Relaxed surfaces of Cd5TeSe4 (R3m)

Miller indices refer to the conventional cell with roughly a = 4.4 Å, c = 107.2 Å. A slab's termination, or an adsorbate's site, needn't be the most stable one. Unless it was free, the lattice is the bulk crystal's, which may come from another functional.

A (11-20) slab (50 Cd, 40 Se and 10 Te atoms), relaxed in r2SCAN+rVV10:
100
Lattice="7.5746 0 0 2.5249 35.7026 0 0 0 23.1264" pbc="T T F"
Te 7.448 2.915 6.663
Te 4.982 10.244 6.662
Se 2.506 6.642 7.029
Se 7.602 13.98 7.038
Se 2.564 17.41 7.096
Se 5.071 20.921 7.093
Se 7.571 24.429 7.099
Se 2.493 27.946 7.093
Se 5 31.464 7.095
Se 7.526 34.949 7.083
Cd 2.19 4.13 7.495
Cd 7.291 11.466 7.504
Cd 7.261 0.356 7.708
Cd 4.796 7.681 7.694
Cd 2.309 14.937 7.784
Cd 4.816 18.451 7.792
Cd 7.322 21.958 7.799
Cd 2.246 25.476 7.794
Cd 4.741 28.994 7.794
Cd 7.266 32.482 7.785
Cd 6.435 3.842 9.107
Cd 3.983 11.118 9.135
Cd 3.846 0.018 9.309
Te 3.825 2.842 9.291
Cd 1.374 7.329 9.296
Te 1.357 10.159 9.285
Cd 6.483 14.668 9.314
Cd 1.427 18.173 9.338
Cd 3.929 21.697 9.327
Cd 6.431 25.218 9.331
Cd 8.932 28.721 9.33
Cd 3.856 32.266 9.319
Se 6.407 6.499 9.37
Se 3.971 13.772 9.406
Se 6.477 17.323 9.437
Se 8.988 20.828 9.44
Se 3.915 24.35 9.434
Se 6.409 27.872 9.439
Se 8.923 31.373 9.443
Se 3.824 34.924 9.413
Cd 0.011 0.088 11.563
Te 7.547 2.917 11.563
Cd 2.6 3.905 11.563
Se 2.587 6.554 11.563
Cd 5.149 7.322 11.563
Te 5.114 10.16 11.563
Cd 7.717 11.22 11.563
Se 7.71 13.866 11.563
Cd 2.689 14.64 11.563
Se 2.658 17.311 11.563
Cd 5.172 18.201 11.563
Se 5.155 20.861 11.563
Cd 7.682 21.715 11.563
Se 7.659 24.376 11.563
Cd 2.612 25.227 11.563
Se 2.586 27.888 11.563
Cd 5.106 28.765 11.563
Se 5.075 31.429 11.563
Cd 7.61 32.255 11.563
Se 7.583 34.916 11.563
Se 3.971 13.772 13.72
Se 6.477 17.323 13.69
Se 8.988 20.828 13.687
Se 3.915 24.35 13.692
Se 6.409 27.872 13.688
Se 8.923 31.373 13.684
Se 3.824 34.924 13.713
Cd 3.846 0.018 13.817
Te 3.825 2.842 13.836
Se 6.407 6.499 13.756
Cd 1.374 7.329 13.831
Te 1.357 10.159 13.842
Cd 6.483 14.668 13.813
Cd 1.427 18.173 13.788
Cd 3.929 21.697 13.799
Cd 6.431 25.218 13.796
Cd 8.932 28.721 13.796
Cd 3.856 32.266 13.808
Cd 6.435 3.842 14.019
Cd 3.983 11.118 13.992
Cd 2.309 14.937 15.343
Cd 4.816 18.451 15.334
Cd 7.322 21.958 15.327
Cd 2.246 25.476 15.332
Cd 4.741 28.994 15.332
Cd 7.266 32.482 15.342
Cd 7.261 0.356 15.418
Cd 4.796 7.681 15.432
Cd 2.19 4.13 15.631
Cd 7.291 11.466 15.622
Se 2.564 17.41 16.031
Se 5.071 20.921 16.033
Se 7.571 24.429 16.027
Se 2.493 27.946 16.034
Se 5 31.464 16.031
Se 7.526 34.949 16.044
Se 2.506 6.642 16.097
Se 7.602 13.98 16.088
Te 7.448 2.915 16.464
Te 4.982 10.244 16.464

A (1 0 -1 40) slab (50 Cd, 40 Se and 10 Te atoms), relaxed in r2SCAN+rVV10 with the first 20 atoms held:
100
Lattice="4.3732 0 0 0 61.844 0 0 0 23.6576" pbc="T T F"
Cd 0 12.75 11.563
Se 2.187 17.361 11.601
Cd 0 18.872 11.65
Se 2.187 23.492 11.677
Cd 0 25.004 11.725
Cd 0 0.22 11.79
Se 2.187 4.832 11.827
Te 2.187 11.067 11.756
Se 2.187 29.623 11.752
Cd 0 31.135 11.801
Se 2.187 35.754 11.828
Cd 0 6.349 11.868
Cd 0 37.265 11.876
Se 2.187 41.885 11.903
Cd 0 43.396 11.952
Se 2.187 48.016 11.979
Cd 0 49.527 12.028
Te 2.187 60.382 11.983
Se 2.187 54.147 12.054
Cd 0 55.664 12.095
Te 2.187 4.313 6.971
Se 2.187 11.103 7.142
Se 2.187 17.294 7.181
Se 2.187 23.446 7.236
Te 2.187 53.641 7.18
Se 2.187 29.57 7.307
Se 2.187 35.698 7.385
Se 2.187 60.436 7.37
Se 2.187 41.835 7.464
Se 2.187 47.99 7.54
Cd 0 5.768 7.728
Cd 0 12.292 7.836
Cd 0 18.488 7.881
Cd 0 24.631 7.946
Cd 0 55.091 7.949
Cd 0 30.758 8.017
Cd 0 36.887 8.094
Cd 0 61.629 8.065
Cd 0 43.024 8.174
Cd 0 49.181 8.251
Cd 2.187 9.625 9.309
Cd 2.187 15.851 9.373
Cd 2.187 22.006 9.432
Te 0 7.877 9.48
Se 0 14.333 9.451
Se 0 20.49 9.536
Cd 2.187 28.14 9.509
Cd 2.187 58.95 9.533
Cd 2.187 3.319 9.598
Se 0 26.622 9.619
Cd 2.187 34.269 9.587
Se 0 1.798 9.714
Se 0 32.747 9.691
Cd 2.187 40.4 9.662
Cd 2.187 46.541 9.73
Te 0 57.194 9.712
Se 0 38.878 9.766
Se 0 45.016 9.843
Cd 2.187 52.659 9.811
Se 0 51.14 9.959
Se 0 20.532 13.715
Se 0 8.032 13.918
Te 0 14.325 13.896
Cd 2.187 22.034 13.905
Se 0 26.573 13.859
Se 0 32.705 13.932
Cd 2.187 16.087 13.987
Cd 2.187 28.101 13.961
Cd 2.187 34.231 14.037
Se 0 38.836 14.007
Te 0 1.779 14.137
Cd 2.187 9.529 14.149
Cd 2.187 40.362 14.112
Se 0 44.961 14.085
Cd 2.187 3.53 14.206
Cd 2.187 46.487 14.179
Se 0 51.084 14.175
Se 0 57.246 14.217
Cd 2.187 52.601 14.255
Cd 2.187 58.768 14.348
Cd 0 24.56 15.502
Cd 0 30.67 15.55
Cd 0 12.155 15.612
Cd 0 18.757 15.577
Cd 0 36.801 15.625
Cd 0 42.927 15.704
Cd 0 6.234 15.766
Cd 0 49.042 15.786
Cd 0 55.195 15.824
Cd 0 61.422 15.818
Se 2.187 23.347 16.175
Se 2.187 29.458 16.212
Se 2.187 10.948 16.341
Se 2.187 35.589 16.287
Se 2.187 41.715 16.366
Se 2.187 47.83 16.441
Te 2.187 17.394 16.468
Se 2.187 53.994 16.49
Se 2.187 60.217 16.531
Te 2.187 4.885 16.667

A (11-23) slab (50 Cd, 40 Se and 10 Te atoms), relaxed in r2SCAN+rVV10 with the first 37 atoms held:
100
Lattice="7.5746 0 0 -1.2624 35.7695 0 0 0 25.1205" pbc="T T F"
Cd 3.787 21.616 10.532
Se 3.787 24.256 10.694
Cd 6.312 25.087 10.745
Se 6.312 27.727 10.906
Cd 1.262 28.558 10.957
Se 1.262 31.198 11.119
Cd 3.787 32.029 11.17
Se 3.787 34.67 11.331
Cd 6.312 35.511 11.383
Te 0 2.551 11.555
Cd 2.525 3.678 11.624
Se 2.525 6.305 11.785
Cd 5.05 7.146 11.836
Te 5.05 9.955 12.009
Cd 0 11.083 12.078
Se 0 13.709 12.238
Cd 2.525 14.539 12.289
Se 2.525 17.18 12.451
Cd 5.05 18.012 12.502
Se 5.05 20.651 12.664
Cd 0 21.483 12.715
Se 0 24.123 12.876
Cd 2.525 24.954 12.927
Se 2.525 27.594 13.089
Cd 5.05 28.425 13.14
Se 5.05 31.065 13.301
Cd 0 31.896 13.352
Se 0 34.536 13.514
Cd 2.525 35.377 13.566
Te 3.787 2.417 13.738
Cd 6.312 3.544 13.807
Se 6.312 6.171 13.967
Cd 1.262 7.012 14.019
Te 1.262 9.821 14.191
Cd 3.787 10.949 14.26
Se 3.787 13.575 14.421
Cd 6.312 14.406 14.472
Te 7.454 2.856 6.639
Te 4.925 10.258 7.157
Se 2.515 6.734 7.325
Cd 2.023 4.198 7.461
Se -0.101 14.019 7.735
Se 2.424 17.428 7.995
Cd 4.826 7.623 8.074
Cd -0.364 11.465 8.054
Se 4.899 20.956 8.237
Se -0.178 24.44 8.431
Cd 2.177 14.911 8.551
Se 2.341 27.946 8.633
Cd 4.661 18.442 8.762
Se 4.88 31.419 8.856
Cd -0.412 21.929 8.97
Se -0.188 34.916 9.049
Cd 6.518 3.578 9.062
Cd 2.078 25.435 9.134
Te 3.785 2.821 9.257
Cd 4.609 28.912 9.342
Cd 1.266 7.219 9.559
Cd 3.879 11.013 9.632
Cd -0.429 32.42 9.552
Cd 3.334 0.152 9.74
Se 6.356 6.285 9.691
Te 1.252 10.069 9.782
Cd 6.318 14.572 10.018
Se 3.819 13.667 10.128
Se 6.33 17.225 10.332
Cd 1.27 18.085 10.25
Se 1.277 20.731 10.535
Se 6.347 17.052 14.59
Cd 1.31 17.849 14.739
Se 1.306 20.506 14.795
Cd 3.839 21.313 14.956
Se 3.834 23.975 15
Cd 6.364 24.79 15.166
Se 6.363 27.457 15.219
Cd 1.318 28.29 15.373
Se 1.261 30.972 15.494
Cd 3.841 31.701 15.542
Se 4.028 34.39 15.541
Cd 2.156 3.727 15.553
Cd 4.678 7.335 15.643
Cd -1.058 35.707 15.685
Cd 7.167 11.028 16.014
Cd 2.09 14.547 16.127
Se 2.427 6.18 16.237
Te 7.354 2.564 16.306
Cd 4.671 18.003 16.319
Cd -0.369 21.467 16.52
Te 4.793 9.868 16.718
Se -0.18 13.511 16.707
Cd 2.151 24.936 16.718
Cd 4.666 28.383 16.931
Se 2.404 16.975 16.959
Cd 2.013 34.444 16.954
Cd -0.54 31.912 17.133
Se 4.943 20.433 17.167
Se -0.106 23.898 17.371
Se 2.402 27.366 17.578
Se 4.83 30.824 17.811
Se -0.219 34.376 17.948

A (11-26) slab (50 Cd, 40 Se and 10 Te atoms), relaxed in r2SCAN+rVV10 with the first 36 atoms held:
100
Lattice="7.5746 0 0 2.5249 35.9694 0 0 0 24.9448" pbc="T T F"
Se 3.787 13.633 10.72
Se 5.05 31.158 10.663
Cd 6.312 14.459 10.821
Cd 7.575 31.984 10.764
Se 6.312 17.084 11.142
Se 7.575 34.61 11.086
Cd 1.262 17.911 11.244
Cd 2.525 35.447 11.189
Te 7.575 2.271 11.531
Se 8.837 20.537 11.565
Cd 2.525 3.392 11.668
Cd 3.787 21.363 11.666
Se 2.525 6.004 11.988
Se 3.787 23.988 11.988
Cd 5.05 6.84 12.09
Cd 6.312 24.815 12.089
Te 5.05 9.634 12.433
Se 6.312 27.44 12.411
Cd 8.837 28.267 12.512
Cd 7.575 10.755 12.57
Se 8.837 30.892 12.834
Se 7.575 13.367 12.89
Cd 3.787 31.718 12.935
Cd 2.525 14.193 12.991
Se 2.525 16.818 13.313
Se 3.787 34.344 13.257
Cd 5.05 17.646 13.414
Cd 6.312 35.181 13.359
Te 3.787 2.005 13.701
Se 5.05 20.271 13.736
Cd 6.312 3.126 13.838
Cd 7.575 21.097 13.837
Se 6.312 5.738 14.158
Se 7.575 23.723 14.158
Cd 1.262 6.574 14.261
Cd 2.525 24.549 14.26
Te 7.441 2.927 6.631
Se 8.842 20.754 7.125
Cd 2.03 4.167 7.553
Se 2.519 6.713 7.572
Se 3.728 24.591 7.557
Te 4.913 10.266 7.683
Cd 3.267 22.057 7.83
Se 6.237 27.974 7.988
Cd 4.812 7.574 8.399
Cd 5.999 25.424 8.415
Se 8.682 31.476 8.437
Se 7.385 13.952 8.477
Cd 7.208 11.386 8.652
Cd 8.473 28.933 8.807
Se 3.595 34.998 8.825
Se 2.29 17.428 8.86
Cd 6.519 3.446 9.106
Cd 2.074 14.905 9.224
Cd 3.356 32.471 9.177
Te 3.786 2.678 9.258
Cd 7.693 21.43 9.254
Se 5.075 20.828 9.427
Cd 4.563 18.302 9.594
Cd 5.856 35.947 9.575
Cd 1.265 7.059 9.821
Cd 2.524 25.015 9.825
Se 6.359 6.122 9.904
Se 7.619 24.089 9.922
Cd 3.872 10.993 10.174
Te 1.294 9.896 10.256
Se 2.566 27.643 10.319
Cd 5.075 28.522 10.259
Se 2.564 27.202 14.553
Te 1.242 9.391 14.692
Cd 5.104 28.003 14.717
Cd 3.884 10.296 14.917
Se 5.047 30.68 15.021
Se 3.761 13.017 15.053
Cd 7.632 31.383 15.105
Cd 6.333 13.758 15.163
Se 6.511 16.468 15.313
Se 7.814 34.076 15.265
Cd 3.369 21.241 15.467
Cd 2.726 35.362 15.501
Cd 2.14 3.171 15.59
Cd 1.429 17.676 15.589
Cd 4.679 6.689 15.942
Cd 5.9 24.628 15.9
Se 8.679 20.168 16.071
Te 7.337 1.985 16.274
Cd 8.441 28.01 16.313
Se 2.395 5.585 16.435
Se 3.622 23.591 16.469
Cd 7.138 10.357 16.617
Cd 4.513 16.392 16.744
Cd 3.243 31.501 16.713
Cd 5.803 34.023 16.682
Cd 1.972 13.842 16.751
Se 6.163 26.998 16.904
Te 4.809 9.112 17.299
Se 8.607 30.402 17.337
Se 7.303 12.831 17.421
Se 2.286 16.262 17.746
Se 3.573 33.917 17.677
